Relaxed structures from a DFT study of interstitial Cl in amorphous In-Ga-Zn oxide (In:Ga:Zn = 1:1:4)

They can include metastable forms and reference structures, such as a clean host or a free molecule. Learned potentials proposed many of the starting structures, and made any amorphous part.

A periodic cell (ClGa12In12O84Zn48, charge -1), relaxed in r2SCAN:
157
Lattice="12.551 0 0 0 12.551 0 0 0 12.551" pbc="T T T"
O 6.985 9.244 0.072
O 0.554 8.874 0.167
O 0.689 4.557 0.336
O 10.491 6.129 0.452
In 0.229 6.687 0.509
In 6.987 5.942 0.627
O 8.647 11.937 0.551
O 10.336 2.844 0.733
O 5.564 11.936 0.69
Zn 2.076 3.256 0.841
Zn 3.7 12.519 0.789
O 5.545 2.387 0.927
Zn 3.913 5.811 0.855
O 12.266 11.637 0.911
Zn 2.147 9.617 1.006
Zn 9.319 1.231 1.116
Zn 1.049 0.35 1.536
O 2.702 1.54 1.491
O 7.978 4.337 1.483
O 9.962 9.681 1.451
Zn 9.938 4.58 1.581
Zn 9.939 7.724 1.626
Zn 11.966 9.842 1.608
O 3.201 4.364 1.937
O 5.407 6.381 1.917
O 8.093 7.262 1.946
O 2.56 11.262 1.882
Ga 6.945 2.949 2.048
Zn 6.914 8.85 2.114
O 11.855 7.69 2.189
Ga 9.115 11.12 2.182
O 7.778 1.338 2.409
Cl 2.408 7.689 2.384
Zn 6.439 12.386 2.406
In 4.165 2.504 2.699
O 9.998 0.001 2.904
O 7.466 10.688 2.964
O 4.864 0.521 3.272
O 0.858 0.577 3.525
O 5.883 3.414 3.493
Zn 2.456 5.089 3.507
O 10.207 5.112 3.482
Zn 8.482 6.234 3.622
O 5.732 8.45 3.633
Ga 5.423 6.593 3.747
O 0.008 10.506 3.694
Zn 11.673 12.353 3.8
In 2.019 11.196 3.869
In 11.645 6.798 4.018
Zn 8.887 0.886 4.291
O 9.727 7.57 4.335
O 2.953 3.15 4.365
O 0.924 5.8 4.466
O 6.916 5.96 4.645
O 3.828 6.105 4.644
Zn 4.46 9.338 4.609
Zn 1.855 1.656 4.786
O 2.648 9.46 4.939
Ga 4.746 0.166 5.049
Zn 9.796 3.869 4.954
Zn 7.154 10.578 4.959
O 8.461 2.526 5.139
Zn 6.544 2.824 5.192
O 11.665 3.259 5.349
Zn 2.128 7.583 5.28
O 2.917 12.502 5.308
Ga 12.196 9.905 5.413
O 10.367 10.136 5.439
O 5.27 10.961 5.385
O 10.883 0.443 5.527
O 0.011 8.101 5.523
Zn 3.891 4.357 5.64
O 8.173 12.103 5.608
Ga 9.323 8.66 5.704
O 5.699 1.305 6.068
In 0.418 4.616 6.103
O 7.568 9.044 6.094
Ga 11.805 1.722 6.382
Zn 7.145 5.362 6.453
Zn 9.852 11.665 6.524
O 1.076 1.455 6.63
O 5.602 4.086 6.571
O 9.04 4.628 6.714
O 0.409 10.951 6.755
O 2.267 4.149 6.852
Zn 7.217 0.528 6.996
Zn 1.911 12.162 7.009
O 2.119 7.278 7.272
O 9.792 7.942 7.294
Zn 4.688 10.69 7.282
O 5.015 8.779 7.39
O 11.96 5.799 7.506
Zn 9.947 6.082 7.515
Zn 0.174 7.694 7.467
Ga 6.775 8.243 7.596
Zn 9.27 3.026 7.867
O 11.138 2.327 7.994
Zn 2.046 2.561 8.046
O 7.144 6.494 8.033
O 6.105 11.855 8.094
Zn 2.277 5.6 8.22
Ga 4.89 3.821 8.273
O 3.306 11.707 8.307
O 8.328 1.324 8.383
O 10.181 11.091 8.369
O 3.906 2.29 8.47
Zn 3.659 7.935 8.455
Zn 12.211 10.866 8.545
O 4.111 5.464 8.722
O 11.975 8.863 8.788
Zn 4.7 0.582 8.952
In 9.807 9.039 9.025
O 7.505 9.143 9.125
Zn 9.379 0.002 9.482
O 1.115 1.611 9.484
O 1.227 4.617 9.472
O 9.978 6.326 9.53
Ga 6.7 10.819 9.473
Ga 11.857 1.933 9.647
Zn 8.056 5.548 9.568
O 8.785 3.772 9.662
O 6.048 3.909 9.725
In 11.83 5.316 9.683
Zn 7.369 2.346 9.833
O 2.442 8.795 9.784
Zn 5.275 5.786 10.253
O 5.068 7.678 10.271
In 2.974 10.831 10.296
O 0.622 10.993 10.285
O 5.178 10.722 10.442
O 10.951 0.564 10.458
O 5.742 1.272 10.51
O 8.014 11.546 10.533
In 0.441 8.831 10.621
O 11.412 3.453 10.651
Zn 6.819 8.218 10.901
O 12.411 6.84 10.985
Ga 2.025 1.521 11.09
O 9.858 8.947 11.08
Zn 1.977 4.893 11.186
O 7.784 6.543 11.303
Zn 3.45 7.921 11.32
O 3.059 0.065 11.41
Zn 9.561 3.102 11.351
Zn 9.826 6.995 11.406
O 2.952 3.112 11.495
In 5.083 3.035 11.561
Zn 12.179 12.139 11.643
O 8.111 1.945 11.778
In 6.96 0.248 11.947
O 5.295 5.085 12.081
O 2.569 6.441 12.14
Zn 8.812 10.19 12.109
O 3.48 9.66 12.196
O 0.586 1.453 12.279
Zn 5.316 10.192 12.342
Zn 12.072 3.063 12.526

A periodic cell (ClGa12In12O84Zn48, charge -1), relaxed in HSE06:
157
Lattice="12.551 0 0 0 12.551 0 0 0 12.551" pbc="T T T"
O 6.964 9.232 0.066
O 0.549 8.871 0.169
O 0.686 4.573 0.344
O 10.481 6.14 0.443
In 0.205 6.689 0.507
O 8.632 11.927 0.55
In 6.983 5.938 0.632
O 10.334 2.86 0.724
O 5.564 11.944 0.674
Zn 2.078 3.256 0.836
Zn 3.693 12.516 0.782
O 5.539 2.396 0.92
Zn 3.915 5.798 0.864
O 12.264 11.652 0.901
Zn 2.161 9.597 1.009
Zn 9.297 1.241 1.086
Zn 1.049 0.358 1.534
O 2.711 1.541 1.49
O 7.966 4.327 1.453
O 9.954 9.683 1.457
Zn 9.925 4.588 1.586
Zn 9.938 7.726 1.622
Zn 11.949 9.858 1.572
O 3.192 4.356 1.942
O 5.414 6.378 1.917
O 2.553 11.255 1.881
Ga 6.938 2.947 2.037
O 8.095 7.257 1.951
Zn 6.913 8.844 2.117
O 11.851 7.67 2.189
Ga 9.108 11.128 2.177
O 7.773 1.34 2.391
Cl 2.392 7.671 2.384
Zn 6.437 12.389 2.39
In 4.165 2.507 2.692
O 9.992 12.547 2.906
O 7.468 10.69 2.963
O 4.868 0.529 3.265
O 0.856 0.58 3.517
O 5.879 3.407 3.477
Zn 2.454 5.088 3.514
O 10.201 5.116 3.483
Zn 8.483 6.251 3.639
O 5.716 8.443 3.622
Ga 5.421 6.59 3.744
O 0.008 10.515 3.709
Zn 11.67 12.357 3.801
In 2.008 11.201 3.853
In 11.649 6.796 4.013
Zn 8.886 0.885 4.288
O 2.963 3.143 4.361
O 9.748 7.546 4.387
O 0.899 5.784 4.466
O 6.91 5.964 4.649
O 3.829 6.098 4.639
Zn 4.467 9.357 4.602
Zn 1.859 1.65 4.779
O 2.65 9.47 4.906
Ga 4.746 0.165 5.034
Zn 9.805 3.871 4.964
Zn 7.167 10.582 4.964
O 8.462 2.534 5.109
Zn 6.545 2.819 5.176
Zn 2.122 7.605 5.29
O 2.919 12.489 5.288
O 11.676 3.265 5.369
Ga 12.207 9.901 5.417
O 5.278 10.968 5.382
O 10.905 0.444 5.535
O 0.017 8.098 5.524
O 10.382 10.117 5.47
Zn 3.893 4.354 5.639
O 8.187 12.103 5.616
Ga 9.337 8.652 5.734
O 5.706 1.296 6.047
In 0.412 4.63 6.11
O 7.578 9.038 6.09
Ga 11.817 1.724 6.387
Zn 7.144 5.361 6.458
Zn 9.869 11.666 6.519
O 1.084 1.442 6.625
O 5.603 4.078 6.575
O 9.045 4.628 6.726
O 2.25 4.146 6.845
O 0.42 10.93 6.767
Zn 7.215 0.526 6.993
Zn 1.921 12.143 6.99
O 2.128 7.283 7.281
O 9.765 7.945 7.338
Zn 4.701 10.698 7.284
O 5.029 8.789 7.398
O 11.969 5.802 7.515
Zn 9.957 6.082 7.534
Zn 0.181 7.698 7.474
Ga 6.786 8.247 7.596
Zn 9.28 3.026 7.888
O 11.144 2.316 7.995
Zn 2.062 2.542 8.029
O 7.146 6.5 8.034
O 6.105 11.863 8.102
Zn 2.288 5.59 8.21
Ga 4.898 3.813 8.275
O 3.304 11.7 8.309
O 8.324 1.325 8.386
O 10.185 11.097 8.378
O 3.918 2.283 8.457
Zn 3.673 7.943 8.46
Zn 12.215 10.85 8.551
O 4.114 5.446 8.721
O 11.971 8.855 8.81
Zn 4.696 0.575 8.969
In 9.807 9.072 9.033
O 7.499 9.156 9.121
Zn 9.381 0.009 9.492
O 1.118 1.633 9.49
O 1.229 4.651 9.485
O 9.987 6.277 9.546
Ga 6.694 10.822 9.473
Ga 11.864 1.945 9.647
Zn 8.053 5.539 9.57
O 8.77 3.759 9.675
O 6.039 3.898 9.734
In 11.846 5.327 9.695
Zn 7.366 2.337 9.841
O 2.442 8.809 9.785
Zn 5.25 5.777 10.264
O 5.06 7.671 10.26
In 2.969 10.836 10.293
O 0.629 10.98 10.29
O 5.168 10.726 10.429
O 10.965 0.573 10.451
O 5.74 1.279 10.528
O 8.002 11.55 10.532
O 11.415 3.462 10.64
In 0.461 8.827 10.626
Zn 6.814 8.208 10.886
O 12.423 6.849 10.991
Ga 2.028 1.534 11.091
O 9.818 8.94 11.071
Zn 1.975 4.905 11.2
O 7.763 6.533 11.307
Zn 3.453 7.935 11.317
O 3.046 0.067 11.397
Zn 9.559 3.114 11.355
Zn 9.802 6.989 11.393
O 2.958 3.116 11.495
In 5.079 3.038 11.566
Zn 12.194 12.147 11.632
O 8.137 1.908 11.778
In 6.958 0.245 11.94
O 5.3 5.078 12.086
O 2.591 6.449 12.139
Zn 8.781 10.179 12.115
O 3.475 9.673 12.189
O 0.599 1.48 12.285
Zn 5.311 10.204 12.327
Zn 12.066 3.081 12.514
